Relaxed crystal structures

InAl3S6 (R3m), relaxed in HSE06+D3:
{"group": "R3m", "cell": {"a": 3.619, "c": 52.565}, "sites": [["Al", "3a", 0, 0, 0.3533], ["Al", "3a", 0, 0, 0.7553], ["Al", "3a", 0, 0, 0.2591], ["In", "3a", 0, 0, 0.8532], ["S", "3a", 0, 0, -0.001], ["S", "3a", 0, 0, 0.7138], ["S", "3a", 0, 0, 0.1063], ["S", "3a", 0, 0, 0.4945], ["S", "3a", 0, 0, 0.2177], ["S", "3a", 0, 0, 0.6101]]}

Sc2GaAlS6 (R3m), relaxed in HSE06+D3:
{"group": "R3m", "cell": {"a": 3.664, "c": 52.292}, "sites": [["Sc", "3a", 0, 0, 0.3578], ["Al", "3a", 0, 0, 0.7624], ["Ga", "3a", 0, 0, 0.2625], ["Sc", "3a", 0, 0, 0.8576], ["S", "3a", 0, 0, 0.0001], ["S", "3a", 0, 0, 0.7207], ["S", "3a", 0, 0, 0.1126], ["S", "3a", 0, 0, 0.4999], ["S", "3a", 0, 0, 0.2204], ["S", "3a", 0, 0, 0.6138]]}

Y2GaAlS6 (R3m), relaxed in HSE06+D3:
{"group": "R3m", "cell": {"a": 3.81, "c": 53.008}, "sites": [["Y", "3a", 0, 0, 0.3611], ["Al", "3a", 0, 0, 0.7672], ["Ga", "3a", 0, 0, 0.2673], ["Y", "3a", 0, 0, 0.8609], ["S", "3a", 0, 0, 0.0018], ["S", "3a", 0, 0, 0.726], ["S", "3a", 0, 0, 0.1155], ["S", "3a", 0, 0, 0.5015], ["S", "3a", 0, 0, 0.2256], ["S", "3a", 0, 0, 0.6168]]}

ScGaAl2S6 (R3m), relaxed in HSE06+D3:
{"group": "R3m", "cell": {"a": 3.597, "c": 52.302}, "sites": [["Al", "3a", 0, 0, 0.6879], ["Al", "3a", 0, 0, 0.4238], ["Ga", "3a", 0, 0, 0.9261], ["Sc", "3a", 0, 0, 0.1874], ["S", "3a", 0, 0, 0], ["S", "3a", 0, 0, 0.3819], ["S", "3a", 0, 0, 0.7749], ["S", "3a", 0, 0, 0.4958], ["S", "3a", 0, 0, 0.8841], ["S", "3a", 0, 0, 0.2781]]}

Al2S3 (R3m), relaxed in HSE06+D3:
{"group": "R3m", "cell": {"a": 3.525, "c": 52.134}, "sites": [["Al", "3a", 0, 0, 0.3553], ["Al", "3a", 0, 0, 0.7583], ["Al", "3a", 0, 0, 0.5223], ["Al", "3a", 0, 0, 0.9253], ["S", "3a", 0, 0, 0.0002], ["S", "3a", 0, 0, 0.7164], ["S", "3a", 0, 0, 0.4438], ["S", "3a", 0, 0, 0.1672], ["S", "3a", 0, 0, 0.8834], ["S", "3a", 0, 0, 0.6107]]}

LuAl3S6 (R3m), relaxed in HSE06+D3:
{"group": "R3m", "cell": {"a": 3.642, "c": 52.586}, "sites": [["Al", "3a", 0, 0, 0.354], ["Al", "3a", 0, 0, 0.756], ["Lu", "3a", 0, 0, 0.5213], ["Al", "3a", 0, 0, 0.9281], ["S", "3a", 0, 0, -0.0001], ["S", "3a", 0, 0, 0.7143], ["S", "3a", 0, 0, 0.4399], ["S", "3a", 0, 0, 0.1613], ["S", "3a", 0, 0, 0.8867], ["S", "3a", 0, 0, 0.6118]]}

Al2S3 (I41/amd), relaxed in HSE06+D3:
{"group": "I4_1/amd", "origin": 2, "cell": {"a": 6.945, "c": 29.544}, "sites": [["Al", "8c", 0, 0, 0], ["Al", "8e", 0, 0.25, 0.2046], ["Al", "16h", 0, 0.0213, 0.6679], ["S", "16h", 0, 0.0074, 0.7492], ["S", "16h", 0, 0.0089, 0.0788], ["S", "16h", 0, 0.0205, 0.4133]]}

Al2S3 (R-3c), relaxed in HSE06+D3:
{"group": "R-3c", "cell": {"a": 5.96, "c": 16.131}, "sites": [["Al", "12c", 0, 0, 0.3485], ["S", "18e", 0.3071, 0, 0.25]]}
